Relaxed structures: CaCoRuGe2

In CaCoRuGe2, every Co atom was replaced by Ni or Cu. Each began in the structure of CaCoRuGe2, and the atoms and the lattice relaxed within its symmetry.

CaCoRuGe2 (I-4m2), relaxed in LDA (VASP):
{"group": "I-4m2", "cell": {"a": 4.037, "c": 10.083}, "sites": [["Ca", "2a", 0, 0, 0], ["Co", "2c", 0, 0.5, 0.25], ["Ge", "4e", 0, 0, 0.37], ["Ru", "2d", 0, 0.5, 0.75]]}

CaCoRuGe2 (I-4m2), relaxed in GAM (VASP):
{"group": "I-4m2", "cell": {"a": 4.146, "c": 10.222}, "sites": [["Ca", "2a", 0, 0, 0], ["Co", "2c", 0, 0.5, 0.25], ["Ge", "4e", 0, 0, 0.3698], ["Ru", "2d", 0, 0.5, 0.75]]}

CaNiRuGe2 (I-4m2), relaxed in LDA (VASP):
{"group": "I-4m2", "cell": {"a": 3.977, "c": 10.406}, "sites": [["Ca", "2a", 0, 0, 0], ["Ge", "4e", 0, 0, 0.3745], ["Ni", "2c", 0, 0.5, 0.25], ["Ru", "2d", 0, 0.5, 0.75]]}

CaCuRuGe2 (I-4m2), relaxed in PBEsol (our DFT code):
{"group": "I-4m2", "cell": {"a": 4.03, "c": 10.595}, "sites": [["Ca", "2a", 0, 0, 0], ["Cu", "2c", 0, 0.5, 0.25], ["Ge", "4e", 0, 0, 0.3776], ["Ru", "2d", 0, 0.5, 0.75]]}

CaCuRuGe2 (I-4m2), relaxed in LDA (VASP):
{"group": "I-4m2", "cell": {"a": 3.989, "c": 10.582}, "sites": [["Ca", "2a", 0, 0, 0], ["Cu", "2c", 0, 0.5, 0.25], ["Ge", "4e", 0, 0, 0.3782], ["Ru", "2d", 0, 0.5, 0.75]]}

CaCuRuGe2 (I-4m2), relaxed in GAM (VASP):
{"group": "I-4m2", "cell": {"a": 4.095, "c": 10.863}, "sites": [["Ca", "2a", 0, 0, 0], ["Cu", "2c", 0, 0.5, 0.25], ["Ge", "4e", 0, 0, 0.3795], ["Ru", "2d", 0, 0.5, 0.75]]}
